Relaxed structures from a DFT study of Sc in place of Al paired with O in place of N at the 180° domain wall on (11-20) in wurtzite AlN

They can include metastable forms and reference structures, such as a clean host or a free molecule. Learned potentials proposed many of the starting structures, and made any amorphous part.

The defect with the wall at one place (Al119N119OSc, charge +1), relaxed in r2SCAN+rVV10:
240
Lattice="9.9454 0 0 0 10.7515 0 -0.0003 2.6871 23.3518" pbc="T T T"
N 2.795 2.967 0.821
Al 4.71 2.98 0.828
N 7.766 2.969 0.822
Al 9.681 2.981 0.831
N 0.309 4.742 0.823
Al 2.224 4.73 0.829
N 5.28 4.743 0.82
Al 7.195 4.731 0.829
N 2.795 8.341 0.822
N 7.766 8.345 0.822
Al 4.71 8.354 0.829
Al 9.682 8.355 0.833
N 0.312 10.117 0.831
Al 2.227 10.104 0.833
N 5.279 10.118 0.822
Al 7.194 10.107 0.831
Al 4.696 0.273 2.349
Al 2.209 2.06 2.348
Al 7.181 2.06 2.348
Al 4.695 5.649 2.348
Al 9.668 5.649 2.349
Al 2.209 7.434 2.349
Al 7.181 7.436 2.348
N 2.806 0.275 2.354
N 7.778 0.275 2.353
Al 9.668 0.273 2.352
N 0.319 2.058 2.352
N 5.291 2.058 2.351
N 2.805 5.65 2.353
N 7.778 5.651 2.352
N 0.319 7.433 2.354
N 5.292 7.433 2.352
N 2.8 2.957 3.901
Al 4.697 2.959 3.899
N 7.772 2.957 3.9
Al 9.669 2.959 3.898
N 0.313 4.749 3.901
Al 2.211 4.747 3.9
N 5.286 4.75 3.901
Al 7.183 4.748 3.899
N 2.8 8.332 3.902
Al 4.697 8.334 3.9
N 7.773 8.332 3.901
Al 9.67 8.334 3.901
N 0.314 10.125 3.902
Al 2.211 10.123 3.9
N 5.287 10.125 3.901
Al 7.183 10.123 3.9
N 0.317 2.055 5.447
N 5.289 2.056 5.449
Al 7.179 2.058 5.448
N 7.776 5.649 5.45
N 0.317 7.43 5.45
N 5.29 7.431 5.45
N 7.776 11.025 5.45
Al 2.207 2.058 5.45
N 2.803 5.648 5.451
Al 4.693 5.647 5.451
Al 9.666 5.646 5.451
Al 2.207 7.433 5.451
Al 7.179 7.433 5.45
N 2.804 11.024 5.45
Al 4.693 11.022 5.451
Al 9.666 11.022 5.45
N 2.79 2.963 6.981
Al 4.705 2.976 6.969
N 7.763 2.965 6.976
Al 9.677 2.977 6.963
N 0.305 4.738 6.981
Al 2.22 4.727 6.971
N 5.276 4.739 6.981
Al 7.191 4.728 6.969
N 2.791 8.338 6.982
N 7.763 8.34 6.98
Al 4.706 8.351 6.971
Al 9.678 8.35 6.969
N 0.306 10.112 6.977
Al 2.221 10.101 6.969
N 5.276 10.114 6.98
Al 7.191 10.102 6.968
Al 2.893 2.036 8.607
N 4.806 2.049 8.609
Al 7.862 2.037 8.6
N 9.778 2.046 8.6
N 2.32 5.65 8.614
Al 0.405 5.663 8.608
Al 5.378 5.664 8.609
N 7.293 5.651 8.61
Al 2.893 7.413 8.61
N 4.807 7.426 8.611
Al 7.864 7.413 8.607
N 9.778 7.423 8.608
Al 0.405 11.035 8.601
N 2.32 11.026 8.611
Al 5.378 11.038 8.608
N 7.292 11.027 8.608
Al 0.424 2.958 10.103
N 2.312 2.958 10.143
Al 5.391 2.96 10.123
N 7.281 2.959 10.132
Al 2.908 4.745 10.131
N 4.798 4.744 10.143
Al 7.879 4.744 10.126
N 9.77 4.739 10.145
Al 0.421 8.327 10.124
N 2.311 8.332 10.144
Al 5.393 8.332 10.13
N 7.283 8.332 10.141
Al 2.909 10.116 10.125
N 4.798 10.118 10.142
Al 7.878 10.116 10.122
N 9.768 10.112 10.132
Al 2.911 2.054 11.68
N 4.804 2.062 11.69
Al 7.874 2.053 11.66
N 9.774 2.05 11.661
Al 0.42 5.641 11.684
N 2.315 5.638 11.698
Al 5.392 5.644 11.685
N 7.293 5.639 11.69
Al 2.908 7.433 11.688
N 4.803 7.434 11.692
Al 7.875 7.432 11.683
N 9.775 7.426 11.688
Al 0.425 11.01 11.66
N 2.318 11.018 11.688
Al 5.391 11.018 11.683
N 7.289 11.018 11.685
Al 0.435 2.968 13.14
Al 5.399 2.965 13.221
N 7.303 2.959 13.222
N 4.804 4.746 13.245
Al 2.909 4.754 13.247
Al 7.877 4.759 13.239
Al 0.426 8.326 13.22
N 2.321 8.337 13.243
Al 5.391 8.328 13.237
N 7.288 8.329 13.237
Al 2.913 10.124 13.23
N 4.806 10.125 13.243
Al 7.875 10.11 13.219
N 9.775 10.116 13.214
N 2.308 2.945 13.259
N 9.783 4.73 13.267
O 9.703 1.953 14.602
Al 7.779 2.035 14.748
Al 2.967 2.061 14.793
N 4.862 2.06 14.791
Al 0.434 5.695 14.792
N 2.329 5.651 14.801
Al 5.396 5.655 14.791
N 7.29 5.656 14.785
Al 2.913 7.449 14.799
N 4.808 7.443 14.798
Al 7.881 7.449 14.792
N 9.781 7.473 14.785
Al 0.437 10.933 14.754
N 2.31 11.041 14.792
Al 5.4 11 14.793
N 7.304 11.002 14.788
Sc 0.349 2.954 16.342
N 2.408 2.956 16.344
N 7.391 2.951 16.335
N 2.318 8.345 16.349
N 4.807 10.13 16.347
N 9.785 10.165 16.343
Al 5.423 2.963 16.359
Al 2.942 4.767 16.357
N 4.844 4.754 16.352
Al 7.864 4.804 16.356
N 9.747 4.893 16.355
Al 0.423 8.344 16.356
Al 5.398 8.333 16.354
N 7.3 8.336 16.35
Al 2.911 10.132 16.359
Al 7.88 10.124 16.361
Al 2.942 2.062 17.923
N 4.844 2.065 17.905
Al 0.43 5.692 17.931
N 2.329 5.653 17.902
Al 5.397 5.657 17.921
N 7.29 5.657 17.917
Al 2.913 7.45 17.911
N 4.808 7.446 17.903
Al 7.883 7.45 17.918
N 9.782 7.475 17.916
Al 0.435 10.998 17.949
N 2.331 11.026 17.908
Al 5.397 11.013 17.914
N 7.29 11.009 17.906
Al 7.865 12.793 17.955
N 9.747 12.755 18.026
Al 0.43 2.961 19.511
N 2.329 2.959 19.459
Al 5.397 2.967 19.476
N 7.289 2.967 19.472
Al 2.911 4.755 19.465
N 4.806 4.756 19.459
Al 7.885 4.756 19.468
N 9.786 4.756 19.458
Al 0.428 8.337 19.482
N 2.325 8.335 19.462
Al 5.395 8.337 19.466
N 7.291 8.335 19.464
Al 2.914 10.126 19.471
N 4.808 10.129 19.461
Al 7.883 10.121 19.473
N 9.78 10.115 19.48
Al 0.426 5.651 21.029
N 2.315 5.651 21.01
Al 5.399 5.651 21.022
N 7.289 5.651 21.012
Al 2.913 7.436 21.023
N 4.802 7.436 21.009
Al 7.883 7.436 21.024
N 9.774 7.432 21.016
Al 0.425 11.027 21.034
N 2.315 11.028 21.011
Al 5.399 11.027 21.022
N 7.29 11.03 21.011
Al 2.914 12.812 21.028
N 4.802 12.812 21.012
Al 7.885 12.815 21.033
N 9.775 12.813 21.041
N 2.326 2.968 22.547
Al 5.381 2.981 22.545
N 7.294 2.97 22.547
Al 2.897 4.731 22.542
N 4.811 4.744 22.541
Al 7.868 4.732 22.544
N 9.783 4.743 22.545
N 2.325 8.342 22.542
N 7.297 8.344 22.542
Al 0.41 8.354 22.546
Al 5.382 8.356 22.541
Al 2.896 10.105 22.543
N 4.811 10.119 22.54
Al 7.869 10.106 22.544
N 9.783 10.116 22.548
Al 0.412 2.982 22.561

The defect with the wall at one place (Al119N119OSc, charge +1), relaxed in r2SCAN+rVV10:
240
Lattice="9.9454 0 0 0 10.7515 0 -0.0003 2.6871 23.3518" pbc="T T T"
N 2.808 2.964 0.814
Al 4.722 2.975 0.814
N 7.781 2.963 0.817
Al 9.695 2.972 0.807
N 0.322 4.735 0.806
Al 2.238 4.726 0.806
N 5.294 4.738 0.815
Al 7.207 4.725 0.813
N 2.807 8.339 0.816
N 7.781 8.338 0.82
Al 4.722 8.352 0.815
Al 9.695 8.351 0.815
N 0.322 10.112 0.815
Al 2.236 10.102 0.813
N 5.293 10.115 0.817
Al 7.207 10.101 0.816
N 2.817 0.269 2.347
Al 4.707 0.269 2.336
N 0.332 2.049 2.338
Al 2.222 2.053 2.328
N 5.302 2.055 2.348
Al 7.191 2.053 2.331
N 2.818 5.648 2.338
Al 4.709 5.648 2.329
N 7.788 5.647 2.35
Al 9.676 5.646 2.309
Al 2.222 7.432 2.332
N 5.302 7.432 2.349
Al 7.192 7.434 2.337
N 7.789 11.02 2.35
Al 9.679 11.015 2.33
N 0.33 7.427 2.351
Al 9.675 2.947 3.866
N 2.811 2.955 3.892
Al 4.709 2.955 3.889
N 7.782 2.956 3.894
N 0.326 4.738 3.868
Al 2.226 4.742 3.866
Al 7.189 4.742 3.886
N 5.296 4.75 3.896
N 2.808 8.327 3.897
Al 4.708 8.333 3.891
N 7.785 8.326 3.904
Al 9.679 8.33 3.89
N 0.325 10.115 3.894
Al 2.225 10.12 3.889
N 5.297 10.122 3.898
Al 7.192 10.122 3.894
Al 9.665 5.656 5.346
Al 2.225 2.047 5.425
N 0.325 2.054 5.42
N 5.294 2.062 5.449
Al 7.187 2.062 5.436
N 2.797 5.648 5.428
Al 4.701 5.653 5.427
Al 2.223 7.447 5.445
N 2.812 11.018 5.443
Al 4.709 11.017 5.443
N 7.779 11.026 5.449
Al 9.674 11.015 5.426
N 7.793 5.633 5.465
N 0.317 7.418 5.473
N 5.295 7.434 5.451
Al 7.191 7.443 5.453
O 0.398 4.64 6.808
N 2.796 2.939 6.994
Al 4.699 2.937 6.999
Al 9.663 2.87 6.96
N 7.79 2.979 6.998
Al 2.321 4.723 6.954
N 5.238 4.748 6.997
Al 7.133 4.75 6.999
N 2.81 8.344 6.99
Al 4.704 8.343 6.997
N 7.771 8.34 7.007
Al 9.666 8.383 6.998
Al 2.219 10.137 6.998
N 5.292 10.132 7.004
Al 7.187 10.138 7.004
N 0.319 10.162 6.991
N 0.315 2.103 8.548
N 2.709 5.639 8.541
Sc 9.752 5.642 8.547
Al 2.22 2.061 8.566
N 5.292 2.067 8.553
Al 7.189 2.069 8.565
N 7.693 5.645 8.55
Al 4.676 5.651 8.565
N 5.256 7.443 8.558
Al 2.235 7.492 8.562
Al 7.159 7.456 8.563
N 0.353 7.581 8.561
N 2.8 11.025 8.556
Al 4.702 11.022 8.56
N 7.782 11.034 8.555
Al 9.677 11.033 8.562
N 2.809 2.946 10.112
Al 4.702 2.95 10.12
N 7.77 2.963 10.114
N 5.256 4.754 10.111
Al 7.159 4.751 10.129
N 2.81 8.345 10.123
Al 4.703 8.346 10.127
N 7.771 8.342 10.108
Al 9.67 8.38 10.137
Al 2.217 10.138 10.123
N 5.292 10.135 10.109
Al 7.188 10.138 10.117
N 0.318 10.164 10.121
Al 9.665 2.935 10.155
N 0.352 4.692 10.231
Al 2.235 4.73 10.161
N 0.32 2.052 11.685
Al 2.217 2.058 11.678
N 5.292 2.066 11.666
Al 7.186 2.063 11.677
N 7.771 5.648 11.665
Al 9.669 5.65 11.717
N 2.811 5.655 11.678
Al 4.702 5.656 11.681
N 0.314 7.444 11.663
Al 2.215 7.444 11.674
N 5.294 7.444 11.665
Al 7.189 7.444 11.671
N 2.809 11.023 11.669
Al 4.705 11.025 11.672
N 7.776 11.024 11.667
Al 9.671 11.026 11.688
N 2.81 2.967 13.216
Al 4.7 2.964 13.228
N 7.785 2.965 13.217
Al 9.675 2.964 13.239
N 0.325 4.75 13.247
N 5.298 4.749 13.217
Al 7.186 4.749 13.233
Al 2.214 4.752 13.238
N 2.811 8.34 13.217
Al 4.701 8.34 13.228
N 7.785 8.339 13.216
Al 9.674 8.339 13.234
N 0.326 10.12 13.222
Al 2.217 10.125 13.229
N 5.298 10.124 13.215
Al 7.187 10.124 13.228
Al 2.231 2.043 14.749
Al 7.203 2.042 14.748
N 5.288 2.056 14.746
Al 2.232 7.42 14.75
N 5.289 7.432 14.747
Al 7.202 7.42 14.748
N 2.803 11.033 14.748
Al 4.717 11.044 14.747
N 7.775 11.031 14.748
N 0.316 2.053 14.754
N 2.805 5.658 14.753
Al 4.719 5.669 14.751
N 7.773 5.656 14.752
Al 9.688 5.671 14.766
N 0.316 7.432 14.751
Al 9.69 11.043 14.752
Al 0.418 2.979 16.39
N 2.334 2.969 16.379
Al 5.39 2.979 16.386
N 7.305 2.965 16.379
Al 2.906 4.731 16.389
N 4.821 4.742 16.379
Al 7.873 4.729 16.39
N 9.788 4.741 16.388
N 2.333 8.345 16.379
N 7.305 8.343 16.379
Al 0.419 8.357 16.389
Al 5.39 8.356 16.386
Al 2.905 10.107 16.386
N 4.82 10.119 16.377
Al 7.876 10.106 16.387
N 9.791 10.118 16.381
Al 2.918 2.06 17.906
Al 0.432 5.649 17.91
Al 5.404 5.649 17.907
N 2.322 5.651 17.911
N 7.294 5.651 17.912
Al 2.919 7.436 17.905
N 4.809 7.434 17.909
Al 7.891 7.435 17.906
N 9.781 7.433 17.909
Al 0.432 11.024 17.907
N 2.322 11.027 17.91
Al 5.405 11.024 17.906
N 7.295 11.026 17.91
N 4.808 12.809 17.909
Al 7.891 12.81 17.906
N 9.781 12.808 17.911
Al 0.43 2.958 19.458
N 2.327 2.957 19.459
Al 5.403 2.958 19.457
N 7.3 2.956 19.459
Al 2.917 4.747 19.457
N 4.813 4.749 19.459
Al 7.889 4.747 19.458
N 9.786 4.749 19.46
Al 0.43 8.334 19.456
N 2.327 8.333 19.458
Al 5.403 8.335 19.457
N 7.3 8.332 19.459
Al 2.917 10.124 19.457
N 4.814 10.125 19.458
Al 7.889 10.123 19.457
N 9.786 10.125 19.459
Al 0.434 5.646 21.008
N 2.324 5.649 21.008
Al 5.407 5.646 21.008
N 7.296 5.649 21.008
Al 2.921 7.433 21.006
N 4.811 7.431 21.007
Al 7.893 7.433 21.008
N 9.783 7.431 21.005
Al 0.434 11.022 21.009
N 2.324 11.025 21.008
Al 5.407 11.022 21.009
N 7.297 11.024 21.009
Al 2.921 12.809 21.008
N 4.811 12.807 21.008
Al 7.893 12.809 21.009
N 9.783 12.806 21.008
Al 0.422 2.974 22.527
N 2.337 2.964 22.538
Al 5.394 2.975 22.529
N 7.309 2.962 22.54
Al 2.909 4.726 22.526
N 4.824 4.738 22.538
Al 7.879 4.725 22.527
N 9.794 4.736 22.535
N 2.337 8.341 22.534
N 7.31 8.339 22.539
Al 0.423 8.352 22.521
Al 5.395 8.352 22.527
Al 2.909 10.103 22.527
N 4.824 10.115 22.539
Al 7.88 10.102 22.529
N 9.795 10.114 22.539

The defect with the wall at one place (Al119N119OSc, charge +1), relaxed in r2SCAN+rVV10:
240
Lattice="9.9454 0 0 0 10.7515 0 -0.0003 2.6871 23.3518" pbc="T T T"
N 2.797 2.964 0.818
Al 4.712 2.976 0.819
N 7.77 2.964 0.818
Al 9.685 2.976 0.82
N 0.311 4.738 0.817
Al 2.226 4.726 0.819
N 5.283 4.739 0.817
Al 7.198 4.727 0.819
N 2.798 8.34 0.818
N 7.77 8.34 0.817
Al 4.712 8.352 0.819
Al 9.684 8.351 0.818
N 0.312 10.113 0.814
Al 2.226 10.102 0.817
N 5.283 10.115 0.816
Al 7.197 10.103 0.816
N 2.808 0.271 2.347
Al 4.697 0.27 2.336
N 7.78 0.272 2.345
Al 9.67 0.269 2.332
N 0.321 2.053 2.349
Al 2.211 2.056 2.339
N 5.294 2.054 2.349
Al 7.184 2.057 2.338
N 2.808 5.646 2.349
Al 4.697 5.645 2.338
N 7.78 5.646 2.348
Al 9.67 5.643 2.337
N 0.322 7.428 2.345
Al 2.212 7.431 2.337
N 5.293 7.43 2.347
Al 7.183 7.431 2.336
N 2.802 2.952 3.9
Al 4.699 2.956 3.891
N 7.775 2.953 3.898
Al 9.672 2.955 3.89
N 0.316 4.744 3.896
Al 2.213 4.743 3.89
N 5.288 4.746 3.897
Al 7.185 4.744 3.889
N 2.802 8.328 3.897
Al 4.698 8.33 3.889
N 7.775 8.329 3.895
Al 9.672 8.328 3.883
N 0.317 10.119 3.888
Al 2.214 10.119 3.887
N 5.287 10.122 3.895
Al 7.183 10.119 3.882
Al 2.209 2.055 5.444
N 5.291 2.054 5.449
Al 7.181 2.058 5.442
N 2.805 5.643 5.447
Al 4.695 5.641 5.443
N 7.778 5.644 5.448
Al 9.668 5.638 5.44
N 0.32 7.423 5.438
Al 2.211 7.427 5.44
N 5.291 7.428 5.446
Al 7.179 7.427 5.436
N 2.806 11.021 5.447
Al 4.695 11.022 5.437
N 7.777 11.023 5.438
Al 9.664 11.02 5.42
N 0.318 2.049 5.451
Al 9.673 8.343 6.941
N 0.31 10.104 6.949
Al 7.187 10.099 6.943
N 2.786 2.955 6.985
Al 4.702 2.972 6.967
N 7.768 2.96 6.98
Al 9.678 2.972 6.965
N 0.31 4.73 6.975
Al 2.227 4.724 6.966
N 5.274 4.734 6.979
Al 7.189 4.724 6.965
N 2.795 8.334 6.977
Al 4.711 8.347 6.963
N 7.762 8.34 6.971
Al 2.234 10.091 6.956
N 5.275 10.115 6.975
Al 0.406 11.057 8.514
Al 2.891 2.042 8.619
N 4.805 2.048 8.613
N 9.775 2.041 8.636
Al 7.856 2.055 8.612
N 7.29 5.649 8.604
Al 0.411 5.659 8.592
N 2.323 5.656 8.608
Al 5.376 5.659 8.609
Al 2.901 7.414 8.604
N 4.81 7.428 8.609
Al 7.859 7.402 8.589
N 9.777 7.419 8.579
N 2.296 11.018 8.625
Al 5.387 11.047 8.592
N 7.308 11.032 8.585
O 9.69 10.013 9.938
Al 0.43 3.01 10.134
N 2.319 2.966 10.147
Al 5.392 2.968 10.133
N 7.278 2.973 10.133
Al 2.911 4.758 10.139
N 4.798 4.751 10.145
Al 7.879 4.759 10.134
N 9.771 4.782 10.132
Al 0.436 8.249 10.093
Al 5.399 8.315 10.135
N 7.296 8.318 10.133
N 2.302 8.357 10.137
Al 2.961 10.124 10.132
N 4.851 10.12 10.135
Al 7.78 10.097 10.089
Al 2.936 2.078 11.703
N 4.839 2.066 11.697
Al 7.86 2.116 11.702
N 9.742 2.206 11.7
Al 5.394 5.646 11.7
N 7.296 5.648 11.694
Al 0.419 5.659 11.702
N 2.314 5.657 11.693
Al 2.909 7.444 11.705
N 4.804 7.443 11.691
Al 7.876 7.436 11.706
N 9.781 7.481 11.685
Sc 0.344 11.019 11.684
N 2.402 11.019 11.688
Al 5.418 11.027 11.703
N 7.387 11.013 11.678
N 2.326 2.965 13.247
N 4.805 4.758 13.248
N 4.841 10.129 13.249
Al 0.427 3.005 13.275
Al 5.394 2.969 13.265
N 7.287 2.969 13.262
Al 2.909 4.762 13.255
Al 7.88 4.762 13.261
N 9.778 4.788 13.26
Al 0.433 8.312 13.292
N 2.328 8.338 13.252
Al 5.395 8.325 13.257
N 7.289 8.321 13.25
Al 2.938 10.126 13.266
Al 7.862 10.106 13.298
N 9.746 10.069 13.367
Al 2.91 2.068 14.811
N 4.805 2.067 14.803
Al 7.883 2.068 14.814
N 9.784 2.068 14.801
Al 0.426 5.65 14.827
N 2.322 5.649 14.805
Al 5.393 5.648 14.812
N 7.289 5.648 14.807
Al 2.913 7.438 14.817
N 4.807 7.441 14.804
Al 7.881 7.434 14.818
N 9.779 7.428 14.822
N 2.327 11.023 14.802
Al 5.396 11.03 14.821
N 7.288 11.031 14.815
Al 0.429 11.025 14.856
Al 0.422 2.96 16.369
N 2.319 2.959 16.355
Al 5.395 2.961 16.363
N 7.293 2.96 16.358
N 9.778 4.748 16.361
Al 2.91 4.751 16.363
N 4.806 4.751 16.355
Al 7.88 4.751 16.364
Al 0.421 8.337 16.374
N 2.319 8.337 16.356
Al 5.396 8.336 16.363
N 7.294 8.338 16.356
Al 2.911 10.127 16.367
N 4.806 10.127 16.357
Al 7.882 10.129 16.373
N 9.779 10.128 16.385
Al 2.909 2.064 17.913
N 4.805 2.063 17.906
Al 7.88 2.063 17.915
N 9.778 2.062 17.911
Al 0.421 5.646 17.917
N 2.319 5.647 17.907
Al 5.394 5.647 17.913
N 7.291 5.648 17.908
Al 2.908 7.438 17.914
N 4.805 7.439 17.906
Al 7.88 7.438 17.915
N 9.777 7.436 17.913
Al 0.423 11.024 17.931
N 2.32 11.024 17.91
Al 5.393 11.023 17.916
N 7.29 11.024 17.913
Al 0.422 2.96 19.463
N 2.319 2.958 19.459
Al 5.394 2.959 19.46
N 7.291 2.959 19.46
Al 2.908 4.749 19.46
Al 7.88 4.75 19.461
N 9.777 4.75 19.461
N 4.805 4.75 19.458
Al 0.421 8.334 19.465
N 2.319 8.334 19.46
Al 5.394 8.334 19.46
N 7.291 8.334 19.46
Al 2.909 10.124 19.463
N 4.805 10.125 19.46
Al 7.88 10.125 19.464
N 9.777 10.124 19.469
Al 0.425 5.647 21.016
N 2.315 5.649 21.008
Al 5.397 5.648 21.014
N 7.287 5.649 21.009
Al 2.911 7.434 21.014
N 4.801 7.432 21.007
Al 7.883 7.434 21.015
N 9.773 7.431 21.01
Al 0.425 11.023 21.019
N 2.315 11.025 21.01
Al 5.397 11.023 21.015
N 7.287 11.026 21.01
Al 2.911 12.81 21.014
N 4.801 12.808 21.007
Al 7.883 12.81 21.014
N 9.774 12.808 21.009
Al 0.412 2.977 22.532
N 2.327 2.965 22.539
Al 5.383 2.977 22.532
N 7.298 2.965 22.538
Al 2.898 4.728 22.533
N 4.812 4.74 22.538
Al 7.87 4.728 22.533
N 9.785 4.739 22.54
N 2.326 8.34 22.54
N 7.298 8.34 22.539
Al 0.411 8.351 22.534
Al 5.384 8.352 22.533
Al 2.898 10.103 22.533
N 4.812 10.115 22.539
Al 7.87 10.103 22.533
N 9.785 10.114 22.541

The defect with the wall at one place (Al119N119OSc, charge +1), relaxed in r2SCAN+rVV10:
240
Lattice="9.9454 0 0 0 10.7515 0 -0.0003 2.6871 23.3518" pbc="T T T"
N 2.798 2.964 0.818
Al 4.713 2.976 0.819
N 7.771 2.965 0.817
Al 9.685 2.976 0.82
N 0.312 4.737 0.817
Al 2.227 4.726 0.819
N 5.284 4.739 0.816
Al 7.199 4.727 0.818
N 2.798 8.34 0.817
N 7.771 8.341 0.817
Al 4.713 8.352 0.818
Al 9.685 8.351 0.818
N 0.312 10.113 0.815
Al 2.227 10.103 0.818
N 5.284 10.115 0.815
Al 7.198 10.103 0.816
N 2.809 0.271 2.348
Al 4.698 0.271 2.335
N 7.782 0.272 2.345
Al 9.671 0.269 2.332
N 0.322 2.053 2.349
Al 2.212 2.056 2.338
N 5.295 2.055 2.348
Al 7.184 2.057 2.336
N 2.809 5.646 2.349
Al 4.698 5.645 2.337
N 7.781 5.647 2.347
Al 9.671 5.644 2.337
N 0.323 7.428 2.345
Al 2.213 7.431 2.336
N 5.295 7.43 2.346
Al 7.184 7.431 2.335
N 2.803 2.953 3.899
Al 4.701 2.956 3.892
N 7.777 2.954 3.896
Al 9.674 2.954 3.893
N 0.318 4.743 3.895
Al 2.216 4.745 3.893
N 5.29 4.746 3.896
Al 7.187 4.745 3.89
N 2.804 8.329 3.895
Al 4.701 8.33 3.889
N 7.777 8.33 3.894
Al 9.674 8.327 3.885
N 0.319 10.118 3.888
Al 2.217 10.12 3.889
N 5.29 10.122 3.893
Al 7.186 10.12 3.884
Al 2.214 2.058 5.441
N 5.288 2.059 5.45
Al 7.186 2.059 5.435
Al 4.699 5.641 5.438
N 7.777 5.64 5.447
Al 9.674 5.635 5.435
N 0.317 7.428 5.44
Al 2.215 7.43 5.434
N 5.29 7.433 5.446
Al 7.186 7.429 5.431
N 2.801 11.018 5.449
Al 4.697 11.021 5.43
N 7.778 11.018 5.442
Al 9.675 11.017 5.416
N 0.316 2.054 5.454
N 2.802 5.639 5.451
N 2.798 2.952 7.006
Al 4.69 2.959 6.994
N 7.784 2.955 6.995
Al 9.673 2.953 6.999
N 0.322 4.733 6.997
Al 2.213 4.742 6.999
N 5.29 4.74 6.996
Al 7.18 4.741 6.99
N 2.807 8.336 6.991
Al 4.696 8.331 6.988
N 7.777 8.336 6.992
Al 9.666 8.324 6.974
N 0.322 10.111 6.981
Al 2.22 10.12 6.995
N 5.289 10.119 6.988
Al 7.169 10.113 6.967
Al 9.629 11.049 8.422
Al 2.234 2.032 8.534
N 5.275 2.058 8.529
Al 7.182 2.063 8.515
N 7.765 5.649 8.519
N 2.795 5.654 8.531
Al 4.709 5.659 8.518
Al 9.676 5.661 8.503
N 0.314 7.42 8.501
Al 2.236 7.416 8.506
N 5.275 7.427 8.525
Al 7.188 7.402 8.501
N 2.805 11.014 8.543
Al 4.722 11.046 8.504
N 7.75 11.034 8.513
N 0.303 2.025 8.558
O 9.685 9.989 9.978
N 7.292 2.979 10.149
Al 0.404 8.269 10.13
N 4.89 10.117 10.148
Al 7.72 10.091 10.106
Al 0.419 3.029 10.161
N 2.33 2.971 10.164
Al 5.381 2.99 10.162
Al 2.898 4.741 10.17
Al 7.869 4.743 10.163
N 4.811 4.75 10.165
N 9.787 4.781 10.152
Al 5.389 8.324 10.164
N 7.308 8.315 10.151
N 2.301 8.364 10.16
Al 2.973 10.095 10.168
Al 2.939 2.076 11.695
N 4.833 2.064 11.697
Al 7.862 2.115 11.697
N 9.738 2.2 11.7
Al 5.396 5.648 11.697
Al 0.421 5.658 11.701
N 2.31 5.659 11.697
N 7.29 5.652 11.697
Al 2.904 7.441 11.699
N 4.795 7.438 11.692
Al 7.877 7.434 11.704
N 9.773 7.468 11.696
Sc 0.348 11.019 11.671
N 2.402 11.02 11.684
Al 5.421 11.032 11.705
N 7.374 11.022 11.681
N 2.325 2.963 13.245
N 4.804 4.759 13.248
N 7.284 8.321 13.25
N 4.837 10.13 13.249
Al 0.426 3.003 13.276
Al 5.393 2.97 13.267
N 7.285 2.968 13.26
Al 2.909 4.76 13.257
Al 7.879 4.761 13.264
N 9.777 4.785 13.261
Al 0.43 8.311 13.295
N 2.325 8.337 13.253
Al 5.392 8.326 13.259
Al 2.935 10.124 13.268
Al 7.861 10.106 13.296
N 9.744 10.069 13.361
Al 2.907 2.068 14.809
N 4.803 2.066 14.803
Al 7.881 2.068 14.813
N 9.782 2.067 14.801
Al 0.424 5.648 14.827
N 2.32 5.648 14.806
Al 5.391 5.648 14.812
N 7.287 5.647 14.808
Al 2.91 7.438 14.817
N 4.804 7.44 14.804
Al 7.878 7.434 14.818
N 9.776 7.427 14.824
N 2.324 11.023 14.802
Al 5.394 11.03 14.82
N 7.286 11.031 14.814
Al 0.426 11.023 14.852
Al 0.421 2.959 16.369
N 2.317 2.959 16.355
Al 5.394 2.96 16.363
N 7.292 2.959 16.358
N 9.776 4.747 16.362
Al 2.908 4.75 16.364
N 4.804 4.751 16.356
Al 7.878 4.75 16.365
Al 0.42 8.336 16.374
N 2.317 8.336 16.357
Al 5.394 8.336 16.363
N 7.292 8.338 16.357
Al 2.909 10.126 16.367
N 4.804 10.127 16.357
Al 7.881 10.129 16.372
N 9.778 10.128 16.384
Al 2.908 2.063 17.913
N 4.804 2.063 17.907
Al 7.879 2.063 17.915
N 9.777 2.062 17.911
Al 0.42 5.645 17.917
N 2.318 5.647 17.908
Al 5.393 5.647 17.913
N 7.29 5.648 17.908
Al 2.907 7.438 17.914
N 4.804 7.438 17.906
Al 7.879 7.438 17.915
N 9.776 7.436 17.914
Al 0.422 11.024 17.93
N 2.319 11.024 17.91
Al 5.392 11.023 17.916
N 7.288 11.024 17.913
Al 0.421 2.959 19.463
N 2.318 2.958 19.459
Al 5.394 2.959 19.46
N 7.291 2.958 19.46
Al 2.907 4.749 19.46
Al 7.88 4.749 19.461
N 9.777 4.749 19.462
N 4.804 4.75 19.459
Al 0.421 8.334 19.465
N 2.318 8.334 19.46
Al 5.393 8.334 19.46
N 7.29 8.334 19.46
Al 2.908 10.124 19.462
N 4.804 10.125 19.46
Al 7.88 10.125 19.464
N 9.777 10.124 19.468
Al 0.425 5.647 21.016
N 2.314 5.649 21.009
Al 5.397 5.648 21.014
N 7.287 5.649 21.009
Al 2.911 7.434 21.014
N 4.801 7.432 21.007
Al 7.883 7.434 21.014
N 9.773 7.431 21.01
Al 0.425 11.023 21.019
N 2.315 11.025 21.009
Al 5.397 11.024 21.014
N 7.287 11.026 21.01
Al 2.911 12.81 21.013
N 4.801 12.808 21.007
Al 7.883 12.81 21.014
N 9.774 12.808 21.009
Al 0.412 2.977 22.532
N 2.327 2.965 22.539
Al 5.384 2.977 22.531
N 7.299 2.965 22.538
Al 2.898 4.728 22.533
N 4.812 4.739 22.538
Al 7.871 4.728 22.532
N 9.785 4.739 22.54
N 2.326 8.34 22.54
N 7.298 8.341 22.539
Al 0.412 8.351 22.534
Al 5.384 8.352 22.532
Al 2.898 10.103 22.533
N 4.813 10.115 22.538
Al 7.87 10.103 22.533
N 9.785 10.113 22.541
